Relaxed surfaces of TlNbSe2 (P-6m2)

Miller indices refer to the conventional cell with roughly a = 3.5 Å, c = 9.6 Å. A slab's termination, or an adsorbate's site, needn't be the most stable one. Unless it was free, the lattice is the bulk crystal's, which may come from another functional.

A (0001) slab (2 Nb, 4 Se and 2 Tl atoms), relaxed in r2SCAN with the first 3 atoms held:
8
Lattice="3.4801 0 0 -1.74 3.0138 0 0 0 30.8362" pbc="T T F"
Nb 0 0 12.192
Se 0 2.009 13.842
Tl 0 2.009 16.994
Tl 0 2.009 7.6
Se 0 2.009 10.54
Se 0 2.009 20.159
Nb 0 0 21.816
Se 0 2.009 23.467
